Relaxed point defects in BiMg2Cu3O6 (C2/m)

Each is one defect in a periodic cell, named by the atoms that it adds and removes. Nearby atoms may have rearranged, and its site needn't be the most stable one. Unless it was free, the lattice is the bulk crystal's, which may come from another functional.

One Bi vacancy (Bi5Cu18Mg12O36, charge -5, atomic moments summing to 1.9 μB), loosely relaxed in r2SCAN:
71
Lattice="0 -9.5212 0 8.257 -4.7606 0.0069 -3.6634 0 11.4853" pbc="T T T"
Bi 5.51 -9.521 0.036
Mg 2.64 -8 0.01
O 4.565 -11.174 1.029
O 7.408 -9.523 1.043
O 4.566 -7.871 1.032
O 7.22 -12.474 1.128
O 2.106 -9.528 1.14
O 7.215 -6.57 1.137
O 1.831 -6.358 1.079
O 4.602 -4.773 1.064
O 1.826 -3.173 1.077
Cu 4.615 -11.206 2.843
Cu 1.793 -9.525 2.849
Cu 4.66 -7.8 2.845
Cu 7.3 -12.617 2.863
Cu 7.339 -9.511 2.861
Cu 1.888 -6.381 2.883
Cu 7.268 -6.445 2.876
Cu 4.548 -4.791 2.871
Cu 1.892 -3.156 2.881
O 1.669 -9.522 4.646
O 4.673 -11.244 4.657
O -0.879 -7.884 4.669
O 4.68 -7.796 4.662
O 1.898 -6.446 4.687
O -1.01 -4.759 4.673
O 4.52 -4.763 4.687
O 1.894 -3.081 4.686
O -0.874 -1.643 4.683
Mg 6.427 -11.107 5.739
Bi 3.672 -9.518 5.686
Mg 0.92 -7.933 5.737
Mg 3.676 -6.35 5.748
Mg -1.827 -3.178 5.746
Mg 3.675 -3.173 5.744
Mg 0.923 -1.59 5.741
Bi -1.829 0 5.738
Bi 0.925 -4.766 5.802
O 5.471 -12.641 6.801
O 2.705 -11.2 6.798
O 0.078 -9.52 6.796
O 5.606 -9.525 6.81
O 2.701 -7.842 6.797
O -0.086 -6.493 6.826
O 5.476 -6.399 6.812
O 2.933 -4.761 6.839
O -0.078 -3.034 6.832
Cu 2.707 -11.132 8.603
Cu 0.05 -9.495 8.612
Cu 2.711 -7.905 8.601
Cu -2.672 -7.841 8.609
Cu -0.062 -6.485 8.644
Cu -2.742 -4.775 8.621
Cu 2.803 -4.761 8.635
Cu -0.019 -3.077 8.646
Cu -2.703 -1.668 8.619
O -2.616 -7.719 10.348
O 2.492 -4.761 10.346
O 2.773 -11.115 10.408
O -0.002 -9.515 10.421
O 2.769 -7.93 10.405
O -2.807 -4.765 10.44
O -2.62 -1.813 10.354
O 0.032 -6.417 10.456
O 0.034 -3.112 10.459
Mg 1.96 -12.76 11.483
Mg -3.657 -6.478 11.48
Mg 1.959 -6.289 11.475
Bi -0.91 -4.765 11.451
Mg -3.663 -3.048 11.481
Mg -1.024 -1.529 11.486

One Bi vacancy (Bi5Cu18Mg12O36, charge -3, atomic moments summing to 1.9 μB), loosely relaxed in r2SCAN:
71
Lattice="0 -9.5212 0 8.257 -4.7606 0.0069 -3.6634 0 11.4853" pbc="T T T"
Bi 5.508 -9.529 0.019
Mg 2.649 -7.998 0.01
O 4.573 -11.164 1.038
O 7.391 -9.524 1.044
O 4.575 -7.886 1.036
O 7.219 -12.465 1.138
O 2.106 -9.53 1.137
O 7.218 -6.569 1.136
O 1.829 -6.357 1.086
O 4.605 -4.769 1.07
O 1.825 -3.171 1.075
Cu 4.614 -7.876 2.849
Cu 7.311 -12.597 2.87
Cu 4.589 -11.15 2.85
Cu 1.886 -9.537 2.861
Cu 7.298 -6.433 2.869
Cu 1.857 -6.344 2.889
Cu -0.906 -4.77 2.852
Cu 4.548 -4.775 2.875
Cu 1.87 -3.149 2.879
O 4.642 -11.181 4.673
O 1.748 -9.522 4.669
O -0.875 -7.87 4.678
O 4.639 -7.862 4.672
O 1.878 -6.409 4.701
O -0.975 -4.76 4.68
O 4.514 -4.761 4.692
O 1.874 -3.113 4.695
O -0.871 -1.651 4.68
Mg 3.676 -12.695 5.742
Bi 3.675 -9.522 5.718
Mg 0.919 -7.934 5.739
Mg -1.831 -6.343 5.742
Mg 3.677 -6.347 5.745
Bi 6.426 -4.76 5.743
Mg -1.83 -3.177 5.741
Mg 0.92 -1.587 5.741
Bi 0.919 -4.76 5.766
O 5.468 -12.633 6.804
O 2.721 -11.169 6.788
O 0.081 -9.52 6.789
O 5.569 -9.521 6.806
O 2.719 -7.874 6.785
O -0.042 -6.42 6.815
O 5.472 -6.409 6.808
O 2.848 -4.76 6.814
O -0.045 -3.099 6.816
Cu 2.728 -11.132 8.602
Cu 0.05 -9.505 8.606
Cu 5.5 -9.521 8.635
Cu -2.701 -7.856 8.616
Cu 2.737 -7.939 8.598
Cu -0.012 -6.415 8.639
Cu 2.714 -4.753 8.623
Cu 0.016 -3.139 8.638
Cu -2.72 -1.676 8.617
O -2.619 -7.723 10.349
O 2.498 -4.762 10.348
O -2.619 -1.821 10.347
O 2.776 -11.119 10.406
O -0.004 -9.518 10.412
O 2.77 -7.935 10.401
O -2.792 -4.766 10.443
O 0.027 -6.407 10.45
O 0.028 -3.126 10.45
Mg 1.955 -12.758 11.485
Mg 4.594 -7.822 11.487
Mg -3.657 -6.466 11.481
Mg 1.949 -6.293 11.474
Bi -0.906 -4.767 11.464
Mg -1.015 -1.531 11.484

One Bi vacancy (Bi5Cu18Mg12O36, charge -1), loosely relaxed in r2SCAN:
71
Lattice="0 -9.5212 0 8.257 -4.7606 0.0069 -3.6634 0 11.4853" pbc="T T T"
Bi 5.507 -9.526 0.019
Mg 2.653 -7.992 0.006
Mg 0.006 -6.463 0
O 4.573 -11.156 1.036
O 7.389 -9.521 1.04
O 4.574 -7.887 1.034
O 7.207 -12.452 1.147
O 2.109 -9.526 1.131
O 7.218 -6.568 1.135
O 1.836 -6.348 1.092
O 4.598 -4.768 1.079
O 1.829 -3.172 1.083
Cu 4.609 -11.158 2.845
Cu 4.615 -7.89 2.841
Cu -0.903 -4.77 2.844
Cu 7.262 -12.556 2.876
Cu 1.943 -9.528 2.856
Cu 7.256 -6.48 2.867
Cu 1.864 -6.308 2.892
Cu 4.544 -4.769 2.882
Cu 1.87 -3.186 2.882
O 4.629 -11.161 4.673
O 1.786 -9.522 4.672
O -0.888 -7.887 4.687
O 4.626 -7.885 4.668
O 1.867 -6.384 4.708
O -0.956 -4.762 4.678
O 4.532 -4.76 4.703
O 1.866 -3.136 4.7
O -0.885 -1.634 4.68
Bi 3.682 -9.523 5.718
Mg 0.92 -7.936 5.731
Mg -1.83 -6.342 5.742
Mg -1.83 -3.18 5.739
Mg 0.919 -1.587 5.731
Bi -1.828 -0.002 5.739
Mg 3.677 -12.695 5.753
Mg 3.678 -6.349 5.753
Bi 0.913 -4.758 5.765
O 5.482 -12.651 6.805
O 2.73 -11.146 6.783
O 0.065 -9.522 6.781
O 5.552 -9.523 6.807
O 2.729 -7.9 6.778
O -0.027 -6.398 6.816
O 5.484 -6.395 6.801
O 2.811 -4.761 6.807
O -0.032 -3.121 6.812
Cu 2.731 -11.102 8.6
Cu 0.056 -9.511 8.601
Cu 5.498 -9.526 8.641
Cu 2.731 -7.974 8.594
Cu -2.66 -7.805 8.618
Cu -0.012 -6.396 8.645
Cu 2.653 -4.76 8.624
Cu -0.004 -3.131 8.641
Cu -2.676 -1.719 8.613
O -2.611 -1.834 10.341
O 2.772 -11.116 10.4
O 0.004 -9.521 10.404
O 2.763 -7.94 10.395
O -2.619 -7.723 10.351
O -2.79 -4.77 10.446
O 2.49 -4.762 10.35
O 0.028 -3.133 10.449
O 0.025 -6.403 10.452
Mg 1.951 -12.756 11.487
Mg 4.593 -7.828 11.487
Mg 1.949 -6.294 11.478
Bi -0.906 -4.764 11.467
Mg -1.013 -1.533 11.481

One Bi vacancy (Bi5Cu18Mg12O36, charge -4, atomic moments summing to 1 μB), loosely relaxed in r2SCAN:
71
Lattice="0 -9.5212 0 8.257 -4.7606 0.0069 -3.6634 0 11.4853" pbc="T T T"
Bi 5.51 -9.525 0.024
Mg 2.645 -7.994 0.011
Mg 8.255 -7.814 0.008
O 4.563 -11.167 1.031
O 7.399 -9.524 1.04
O 4.568 -7.878 1.031
O 7.221 -12.47 1.128
O 2.103 -9.53 1.135
O 7.211 -6.571 1.141
O 1.83 -6.357 1.087
O 4.602 -4.774 1.066
O 1.827 -3.171 1.078
Cu 4.595 -11.171 2.843
Cu 4.682 -7.796 2.844
Cu 7.306 -12.612 2.86
Cu 1.831 -9.538 2.851
Cu 7.245 -6.467 2.881
Cu 1.876 -6.355 2.89
Cu 4.552 -4.804 2.873
Cu -0.905 -4.749 2.85
Cu 1.888 -3.157 2.882
O 4.66 -11.223 4.658
O 1.701 -9.525 4.652
O -0.878 -7.886 4.668
O 4.668 -7.818 4.666
O 1.892 -6.428 4.697
O -1 -4.757 4.673
O 4.521 -4.765 4.692
O 1.887 -3.099 4.691
O -0.878 -1.646 4.689
Mg 3.676 -12.695 5.745
Mg 6.427 -11.105 5.736
Bi -1.829 -9.521 5.738
Bi 3.682 -9.521 5.702
Mg 0.918 -7.935 5.733
Mg 0.92 -1.589 5.74
Mg 3.678 -6.348 5.752
Bi 0.912 -4.762 5.784
Mg -1.828 -3.179 5.75
O 5.475 -12.638 6.796
O 2.709 -11.188 6.793
O 0.076 -9.518 6.791
O 5.599 -9.526 6.811
O 2.704 -7.853 6.79
O -0.068 -6.464 6.821
O 5.476 -6.396 6.815
O 2.893 -4.759 6.831
O -0.062 -3.061 6.83
Cu 2.711 -11.131 8.602
Cu 0.046 -9.481 8.609
Cu 5.503 -9.535 8.632
Cu 2.72 -7.929 8.597
Cu -2.647 -7.82 8.605
Cu -0.081 -6.489 8.642
Cu 2.763 -4.749 8.632
Cu 0.003 -3.115 8.645
Cu -2.709 -1.674 8.623
O -2.61 -7.718 10.344
O 2.496 -4.758 10.349
O 2.774 -11.117 10.406
O -0.003 -9.513 10.417
O 2.769 -7.931 10.4
O -2.801 -4.763 10.443
O -2.622 -1.817 10.355
O 0.032 -6.411 10.455
O 0.035 -3.122 10.457
Mg 1.957 -12.757 11.488
Mg -3.655 -6.474 11.476
Mg 1.956 -6.293 11.474
Bi -0.912 -4.766 11.458
Mg -1.021 -1.531 11.481

One Bi vacancy (Bi5Cu18Mg12O36, charge -2, atomic moments summing to 2.8 μB), loosely relaxed in r2SCAN:
71
Lattice="0 -9.5212 0 8.257 -4.7606 0.0069 -3.6634 0 11.4853" pbc="T T T"
Bi 5.51 -9.52 0.015
Mg 0 -3.07 0.009
O 4.57 -11.156 1.036
O 7.389 -9.537 1.043
O 4.558 -7.895 1.038
O 7.212 -12.471 1.132
O 2.078 -9.533 1.12
O 1.827 -6.361 1.084
O 4.603 -4.769 1.074
O 1.828 -3.172 1.08
O 7.214 -6.579 1.151
Cu 4.593 -11.152 2.848
Cu 1.903 -9.542 2.85
Cu 4.61 -7.873 2.849
Cu 7.297 -12.596 2.861
Cu 7.279 -6.463 2.884
Cu 1.855 -6.328 2.888
Cu -0.907 -4.774 2.851
Cu 4.554 -4.775 2.881
Cu 1.874 -3.164 2.884
O 4.63 -11.166 4.673
O 1.771 -9.523 4.668
O -0.879 -7.886 4.675
O 4.629 -7.875 4.675
O 1.874 -6.393 4.703
O -0.965 -4.76 4.681
O 4.531 -4.762 4.701
O 1.868 -3.129 4.701
O -0.881 -1.641 4.693
Bi 3.679 -9.52 5.722
Mg 0.921 -7.936 5.731
Mg -1.829 -6.344 5.734
Mg -1.831 -3.178 5.746
Mg 3.675 -3.175 5.746
Mg 0.921 -1.587 5.739
Bi -1.829 -0.001 5.738
Mg 3.676 -6.347 5.752
Bi 0.917 -4.763 5.761
O 5.477 -12.643 6.793
O 2.728 -11.154 6.783
O 0.066 -9.52 6.782
O 5.561 -9.524 6.803
O 2.723 -7.89 6.781
O -0.031 -6.408 6.812
O 5.475 -6.394 6.81
O 2.825 -4.76 6.814
O -0.033 -3.117 6.814
Cu 2.726 -11.121 8.6
Cu 0.046 -9.507 8.601
Cu 5.502 -9.517 8.634
Cu 2.743 -7.956 8.596
Cu -2.683 -7.824 8.603
Cu -0.011 -6.417 8.638
Cu 2.694 -4.747 8.633
Cu 0.007 -3.135 8.639
Cu -2.705 -1.68 8.623
O -2.614 -7.711 10.337
O 2.773 -11.117 10.403
O -0.002 -9.519 10.408
O 2.774 -7.928 10.401
O 0.041 -6.395 10.449
O -2.789 -4.754 10.441
O 2.52 -4.757 10.363
O 0.031 -3.132 10.45
O -2.615 -1.814 10.352
Mg -1.012 -7.993 11.483
Mg -3.657 -6.457 11.47
Mg 1.95 -6.297 11.489
Bi -0.91 -4.768 11.47
Mg 1.935 -3.227 11.483
Mg -0.997 -1.541 11.486

One interstitial O atom (Bi6Cu18Mg12O37, charge -2), loosely relaxed in r2SCAN:
73
Lattice="0 -9.5212 0 8.257 -4.7606 0.0069 -3.6634 0 11.4853" pbc="T T T"
Bi 0.04 -9.532 0.009
Mg 2.786 -7.943 0.001
O 7.323 -12.628 1.032
O 4.589 -11.192 1.041
O 1.958 -9.539 1.041
O 4.599 -7.872 1.041
O 7.327 -6.437 1.036
O 4.741 -4.775 0.988
O 7.453 -9.533 1.078
O 1.813 -6.432 1.086
O 1.819 -3.121 1.078
Cu 7.313 -12.669 2.837
Cu 4.616 -11.189 2.845
Cu 1.866 -9.546 2.847
Cu 4.66 -7.86 2.845
Cu 7.264 -6.439 2.843
Cu 4.735 -4.796 2.798
Cu 1.75 -6.345 2.902
Cu -0.781 -4.76 2.901
Cu 1.769 -3.229 2.898
O -0.922 -7.945 4.631
O 4.578 -4.787 4.603
O -0.918 -1.639 4.644
O 4.623 -11.198 4.652
O 1.758 -9.549 4.651
O 4.627 -7.894 4.652
O 1.82 -6.37 4.719
O -0.905 -4.777 4.724
O 1.809 -3.208 4.719
Mg 6.42 -11.139 5.681
Bi 3.668 -9.544 5.735
Mg 0.906 -7.964 5.673
Mg 6.419 -7.953 5.703
Mg 3.672 -6.367 5.655
Bi 6.412 -4.786 5.74
Mg 3.667 -3.203 5.657
Mg 0.908 -1.613 5.685
Bi 0.916 -4.801 5.998
O -0.13 -6.588 6.736
O 3 -4.786 6.715
O 5.458 -12.666 6.773
O 2.713 -11.212 6.777
O 5.59 -9.551 6.783
O 0.059 -9.543 6.766
O 2.711 -7.878 6.776
O 5.461 -6.419 6.782
O -0.119 -2.995 6.768
O 0.941 -4.809 8.315
Cu 2.84 -4.785 8.541
Cu 2.805 -11.163 8.585
Cu 5.499 -9.555 8.593
Cu -0.01 -9.472 8.585
Cu -2.738 -7.916 8.586
Cu 2.799 -7.896 8.585
Cu -0.011 -6.535 8.568
Cu 5.446 -6.374 8.602
Cu -0.004 -3.153 8.585
O 2.841 -11.176 10.394
O -0.023 -9.518 10.4
O -2.677 -7.895 10.403
O 2.833 -7.887 10.395
O 0.042 -6.466 10.41
O -2.807 -4.776 10.394
O 2.803 -4.77 10.373
O 0.049 -3.065 10.415
O -2.682 -1.656 10.409
Mg 1.877 -12.701 11.428
Mg 1.874 -6.363 11.42
Mg -0.881 -11.12 11.474
Bi 1.882 -9.534 11.48
Mg -3.626 -6.357 11.47
Bi -0.882 -4.78 11.47
Mg -3.625 -3.192 11.469

One interstitial Mg atom (Bi6Cu18Mg13O36, charge +2), loosely relaxed in r2SCAN:
73
Lattice="0 -9.5212 0 8.257 -4.7606 0.0069 -3.6634 0 11.4853" pbc="T T T"
Bi 0.011 -9.519 0.017
Bi 2.748 -4.766 0.005
Mg 5.504 -3.18 0.028
Bi 5.494 -9.541 0.063
Mg 2.753 -1.597 0.057
O 4.554 -7.891 1.04
O 1.801 -6.395 1.027
O 7.308 -6.397 1.035
O 4.64 -4.771 1.028
O 7.319 -12.658 1.054
O 4.562 -11.167 1.09
O 1.877 -9.519 1.077
O 7.386 -9.53 1.064
O 1.81 -3.153 1.074
Cu 4.63 -7.937 2.842
Cu 1.738 -6.396 2.834
Cu 4.645 -4.686 2.835
Cu 4.59 -11.18 2.902
Cu 1.837 -9.491 2.897
Cu -0.897 -7.882 2.863
Cu 7.318 -6.395 2.865
Cu -0.904 -4.764 2.876
Cu 1.856 -3.158 2.893
O 1.808 -6.396 4.65
O 4.567 -4.694 4.649
O 4.628 -11.154 4.713
O 1.801 -9.493 4.718
O -0.88 -7.88 4.682
O 4.655 -7.919 4.654
O -0.966 -4.753 4.693
O 1.88 -3.141 4.713
O -0.905 -1.629 4.688
Mg 3.673 -6.328 5.278
Mg 0.923 -11.101 5.744
Bi -1.813 -9.495 5.716
Bi 3.693 -9.531 5.731
Mg -1.826 -6.342 5.746
Bi 0.897 -4.756 5.73
Mg -1.828 -3.174 5.743
Mg 3.685 -12.684 5.754
Mg 0.913 -7.924 5.75
O 5.484 -12.667 6.807
O 2.728 -11.131 6.825
O 0.047 -9.528 6.817
O 5.551 -9.501 6.809
O 2.77 -7.834 6.846
O -0.009 -6.379 6.808
O 2.834 -4.819 6.847
O -0.014 -3.123 6.815
O 5.427 -6.367 6.86
Mg 3.671 -6.347 7.925
Cu 5.507 -12.701 8.615
Cu 2.707 -11.118 8.639
Cu 0.012 -9.565 8.637
Cu 2.449 -8.382 8.634
Cu -0.003 -6.358 8.616
Cu -2.735 -4.731 8.613
Cu 2.557 -4.242 8.645
Cu 0.021 -3.122 8.631
Cu -2.216 -1.631 8.662
O 2.765 -11.14 10.45
O 2.748 -7.955 10.405
O -2.726 -7.916 10.413
O 0.026 -6.382 10.422
O -2.786 -4.753 10.422
O 2.735 -4.752 10.408
O 0.028 -3.137 10.441
O -2.704 -1.631 10.437
O -0.026 -9.546 10.455
Mg 4.594 -11.111 11.472
Mg -0.914 -7.94 11.474
Mg 1.834 -6.355 11.457
Mg -3.662 -3.189 11.48

One interstitial Bi atom (Bi7Cu18Mg12O36, charge +3), loosely relaxed in r2SCAN:
73
Lattice="0 -9.5212 0 8.257 -4.7606 0.0069 -3.6634 0 11.4853" pbc="T T T"
Bi 0.016 -9.516 0.04
Bi 5.482 -9.533 0.027
Bi 2.74 -4.733 0.041
Mg 0.007 -3.161 0.018
Mg 5.503 -6.331 0.243
O 7.293 -12.65 1.033
O 4.545 -11.156 1.031
O 1.893 -9.523 1.037
O 7.374 -9.512 1.032
O 1.815 -6.382 1.044
O 1.81 -3.102 1.038
O 4.541 -7.893 1.051
O 7.329 -6.384 1.089
O 4.626 -4.728 1.074
Cu 4.585 -11.208 2.845
Cu 7.293 -9.527 2.845
Cu 7.29 -12.649 2.852
Cu 1.852 -9.549 2.853
Cu 4.578 -7.91 2.864
Cu 1.853 -6.401 2.864
Cu 4.585 -4.691 2.895
Cu 1.881 -3.059 2.851
Cu -0.895 -1.618 2.9
O 4.62 -11.173 4.659
O 1.791 -9.526 4.671
O -0.909 -7.906 4.666
O 4.619 -7.899 4.674
O 1.872 -6.409 4.688
O -1.003 -4.767 4.653
O 4.536 -4.752 4.71
O 1.885 -3.104 4.668
O -0.889 -1.637 4.711
Bi 0.893 -4.73 5.615
Mg 6.413 -11.126 5.691
Bi 3.684 -9.543 5.659
Mg 0.901 -7.963 5.671
Mg 3.698 -6.354 5.685
Bi 6.424 -4.769 5.735
Mg 3.681 -3.171 5.709
Mg 0.916 -11.102 5.753
Mg 6.416 -7.934 5.756
O 5.477 -12.66 6.801
O 2.746 -11.135 6.79
O 0.045 -9.507 6.79
O 5.543 -9.545 6.787
O 0.015 -6.382 6.809
O 5.464 -6.384 6.805
O 2.739 -4.802 6.849
O -0.014 -3.168 6.783
O 2.765 -7.918 6.851
Cu 5.494 -12.665 8.608
Cu 2.768 -11.067 8.594
Cu -0.007 -9.507 8.597
Cu 3.303 -8.508 8.631
Cu -0.664 -6.365 8.588
Bi 1.916 -6.379 8.615
Cu 5.459 -6.358 8.613
Cu -2.709 -4.794 8.591
Cu 3.048 -4.05 8.606
Cu 0.031 -3.225 8.588
O 2.779 -11.123 10.402
O -0.027 -9.498 10.406
O -2.739 -7.897 10.411
O 2.774 -7.89 10.398
O 0.019 -6.353 10.385
O -2.777 -4.757 10.405
O 2.723 -4.769 10.385
O 0.024 -3.164 10.397
O -2.755 -1.61 10.414
Mg -0.915 -1.58 11.439
Mg 4.588 -11.101 11.481
Mg -0.92 -7.935 11.482
Mg 1.825 -3.163 11.476

O in place of one Cu atom (Bi6Cu17Mg12O37, charge -1), loosely relaxed in r2SCAN:
72
Lattice="0 -9.5212 0 8.257 -4.7606 0.0069 -3.6634 0 11.4853" pbc="T T T"
Bi 5.606 -9.451 0.037
Bi 0.029 -9.441 0.042
O 7.448 -9.442 0.924
O 4.599 -7.831 1.048
O 1.866 -6.323 1.034
O 1.879 -3.065 1.037
O 7.362 -12.539 1.099
O 4.622 -11.079 1.068
O 1.957 -9.47 1.052
O 7.338 -6.345 1.067
O 4.673 -4.695 1.056
Cu 1.904 -6.404 2.847
Cu 7.302 -12.131 2.912
Cu 4.678 -11.089 2.903
Cu 1.896 -9.561 2.862
Cu 4.552 -7.877 2.864
Cu 7.318 -6.354 2.869
Cu 4.557 -4.761 2.873
Cu 1.957 -3.054 2.852
O 6.849 -10.228 3.31
O -1.155 -4.977 4.644
O 4.573 -11.221 4.733
O 1.764 -9.583 4.675
O 4.58 -7.951 4.682
O -0.935 -7.943 4.704
O 1.875 -6.514 4.651
O 4.504 -4.817 4.689
O 1.881 -3.131 4.659
O -0.922 -1.722 4.665
Bi 3.64 -9.583 5.743
Mg 0.886 -8.001 5.734
Mg 6.359 -7.966 5.739
Mg 3.647 -6.403 5.742
Bi 0.908 -4.829 5.663
Bi 6.407 -4.822 5.74
Mg 0.889 -1.653 5.726
Mg 3.638 -3.238 5.761
Mg 6.366 -11.23 5.869
O 5.418 -12.739 6.841
O 2.689 -11.203 6.803
O 0.048 -9.599 6.799
O 5.543 -9.561 6.788
O 2.7 -7.946 6.783
O -0.04 -6.456 6.805
O 5.443 -6.443 6.815
O 2.754 -4.826 6.782
O -0.093 -3.194 6.754
Cu 2.693 -11.146 8.609
Cu 0.08 -9.558 8.619
Cu -2.75 -7.947 8.64
Cu 2.735 -7.871 8.592
Cu 0.038 -6.37 8.612
Cu 2.726 -4.771 8.609
Cu -2.682 -4.701 8.589
Cu -0.012 -3.125 8.576
Cu -2.752 -1.624 8.629
O 2.792 -11.111 10.413
O 0.055 -9.465 10.441
O -2.669 -7.826 10.441
O 2.789 -7.802 10.397
O 0.079 -6.323 10.428
O -2.707 -4.682 10.395
O 2.74 -4.694 10.432
O 0.076 -3.077 10.403
O -2.681 -1.552 10.445
Mg 1.889 -12.624 11.488
Mg -0.848 -11.036 11.472
Mg -0.853 -7.884 11.473
Mg -3.629 -6.261 11.463
Mg 1.883 -6.288 11.477
Bi -0.861 -4.694 11.472
Mg -3.629 -3.112 11.472

O in place of one Cu atom (Bi6Cu17Mg12O37, charge -2, atomic moments summing to 1 μB), loosely relaxed in r2SCAN:
72
Lattice="0 -9.5212 0 8.257 -4.7606 0.0069 -3.6634 0 11.4853" pbc="T T T"
Bi 0.035 -9.441 0.032
Bi 5.611 -9.448 0.056
O 7.46 -9.438 0.938
O 1.87 -6.338 1.034
O 1.882 -3.043 1.035
O 7.36 -12.53 1.097
O 4.617 -11.082 1.074
O 1.971 -9.463 1.051
O 4.601 -7.826 1.06
O 7.338 -6.352 1.061
O 4.699 -4.694 1.055
Cu 1.929 -6.492 2.84
Cu 1.993 -2.992 2.845
Cu 7.298 -12.138 2.909
Cu 4.648 -11.107 2.915
Cu 1.897 -9.53 2.865
Cu 4.541 -7.868 2.878
Cu 7.317 -6.358 2.861
Cu 4.573 -4.764 2.869
O 6.716 -10.26 3.265
O 1.915 -6.594 4.639
O -1.282 -4.994 4.593
O 1.93 -3.049 4.644
O 4.562 -11.231 4.749
O 1.765 -9.578 4.681
O 4.584 -7.951 4.695
O -0.936 -7.946 4.694
O 4.51 -4.817 4.682
O -0.923 -1.717 4.654
Bi 0.901 -4.825 5.605
Bi 3.641 -9.585 5.745
Mg 0.888 -7.991 5.742
Mg 6.37 -7.974 5.742
Mg 3.635 -6.403 5.743
Bi 6.409 -4.824 5.737
Mg 0.895 -1.66 5.734
Mg 3.625 -3.243 5.77
Mg 6.37 -11.236 5.876
O 5.415 -12.746 6.839
O 2.696 -11.19 6.829
O 0.047 -9.595 6.799
O 5.541 -9.566 6.797
O 2.708 -7.959 6.802
O -0.061 -6.5 6.816
O 5.44 -6.445 6.804
O 2.771 -4.83 6.777
O -0.109 -3.142 6.769
Cu 2.691 -11.131 8.632
Cu 0.09 -9.548 8.622
Cu -2.735 -7.94 8.636
Cu 2.745 -7.878 8.606
Cu 0.025 -6.404 8.615
Cu 2.76 -4.78 8.599
Cu -2.7 -4.701 8.594
Cu -0.023 -3.085 8.582
Cu -2.747 -1.63 8.618
O 2.797 -11.103 10.435
O 0.066 -9.46 10.447
O -2.662 -7.812 10.436
O 2.795 -7.805 10.412
O 0.088 -6.337 10.428
O -2.72 -4.679 10.399
O 2.735 -4.691 10.422
O 0.083 -3.059 10.406
O -2.673 -1.555 10.434
Mg 1.889 -12.624 11.486
Mg -0.845 -11.032 11.467
Mg -0.848 -7.88 11.47
Mg -3.619 -6.257 11.469
Mg 1.885 -6.285 11.473
Bi -0.856 -4.693 11.472
Mg -3.619 -3.109 11.475

O in place of one Mg atom (Bi6Cu18Mg11O37, charge -2), loosely relaxed in r2SCAN:
72
Lattice="0 -9.5212 0 8.257 -4.7606 0.0069 -3.6634 0 11.4853" pbc="T T T"
Mg 5.589 -6.348 0.038
Bi 2.684 -4.862 0.01
Mg 0.079 -3.071 0.043
Bi 5.719 -9.562 0.116
Mg 5.466 -3.301 0.094
O 1.971 -9.514 1.038
O 4.677 -7.933 1.045
O 4.641 -11.206 1.09
O 2.019 -6.548 1.081
O 7.414 -6.269 1.063
O 4.578 -4.839 1.09
O 1.899 -3.145 1.075
O 7.168 -12.827 1.192
O 7.519 -9.321 1.183
Cu 1.851 -9.43 2.84
Cu 4.587 -11.175 2.891
Cu 4.593 -7.83 2.855
Cu 1.914 -6.451 2.879
Cu 7.306 -6.208 2.884
Cu 4.542 -4.805 2.914
Cu -0.868 -4.652 2.943
Cu 1.867 -3.163 2.871
Cu 7.292 -12.756 2.966
O 4.573 -11.116 4.695
O 1.73 -9.443 4.653
O 4.561 -7.829 4.674
O 1.818 -6.359 4.704
O -1.027 -4.718 4.739
O 4.483 -4.72 4.739
O 1.795 -3.11 4.676
O -0.971 -1.563 4.71
O -0.943 -7.828 4.764
Bi 3.617 -9.467 5.716
Mg 6.371 -7.871 5.748
Mg 3.609 -3.137 5.718
Mg 0.838 -1.534 5.669
Mg 6.361 -11.067 5.792
Mg 0.868 -7.898 5.769
Mg 3.627 -6.306 5.764
Bi 0.866 -4.727 5.753
Bi 6.358 -14.219 5.918
O 2.624 -11.113 6.685
O 5.497 -9.464 6.776
O 2.681 -7.858 6.815
O -0.063 -6.346 6.828
O 2.74 -4.722 6.812
O -0.06 -3.091 6.812
O 5.305 -12.479 6.9
O 0.114 -9.505 6.86
O 5.38 -6.443 6.872
Cu 2.364 -11.248 8.462
Cu 2.794 -7.907 8.639
Cu 0.077 -6.315 8.631
Cu 2.65 -4.747 8.632
Cu -2.717 -4.594 8.578
Cu 0.032 -3.142 8.643
Cu 4.989 -12.293 8.708
Cu 0.276 -9.617 8.659
Cu 5.445 -6.463 8.682
O -2.244 -8.376 10.068
O 4.089 -11.771 10.275
O 2.654 -11.346 10.268
O 2.866 -7.899 10.449
O 0.122 -6.401 10.427
O 2.736 -4.79 10.44
O -2.691 -4.496 10.355
O 0.21 -9.634 10.463
O 0.059 -3.218 10.465
O -2.69 -1.591 10.477
Bi -3.581 -9.336 11.421
Mg -0.758 -8.011 11.413
Mg -0.849 -11.128 11.474
